Relaxed crystal structures

La5V2O12 (C2/m), relaxed in HSE06:
{"group": "C2/m", "cell": {"a": 12.695, "b": 5.934, "c": 7.787, "beta": 107.54}, "sites": [["La", "2a", 0, 0, 0], ["La", "4i", 0.3114, 0, 0.666], ["La", "4i", 0.3135, 0, 0.146], ["V", "4h", 0, 0.2272, 0.5], ["O", "4i", 0.0014, 0, 0.6714], ["O", "4i", 0.4991, 0, 0.6625], ["O", "8j", 0.1499, 0.2533, 0.5725], ["O", "8j", 0.1558, 0.2497, 0.0813]]}

PdV2O6 (C2/c), relaxed in HSE06:
{"group": "C2/c", "cell": {"a": 10.101, "b": 8.541, "c": 5.943, "beta": 94.02}, "sites": [["Pd", "4e", 0, 0.0696, 0.25], ["V", "8f", 0.2003, 0.4078, 0.2361], ["O", "8f", 0.1363, 0.0978, 0.7444], ["O", "8f", 0.1437, 0.2274, 0.2429], ["O", "8f", 0.1471, 0.4933, 0.9741]]}

TiV2O7 (Pa-3), relaxed in r2SCANh:
{"group": "Pa-3", "cell": {"a": 8.538}, "sites": [["Ti", "4a", 0, 0, 0], ["V", "8c", 0.3812, 0.3812, 0.3812], ["O", "4b", 0.5, 0.5, 0.5], ["O", "24d", 0.0644, 0.6937, 0.4016]]}

TaVO4 (I41md), relaxed in HSE06:
{"group": "I4_1md", "cell": {"a": 6.602, "c": 6.079}, "sites": [["Ta", "4a", 0, 0, 0], ["V", "4a", 0, 0, 0.4883], ["O", "8b", 0, 0.2999, 0.4811], ["O", "8b", 0, 0.3026, 0.9946]]}

TaVO4 (Cmmm), relaxed in HSE06:
{"group": "Cmmm", "cell": {"a": 6.658, "b": 6.514, "c": 3.06}, "sites": [["V", "2a", 0, 0, 0], ["Ta", "2c", 0.5, 0, 0.5], ["O", "4g", 0.3074, 0, 0], ["O", "4j", 0, 0.1995, 0.5]]}
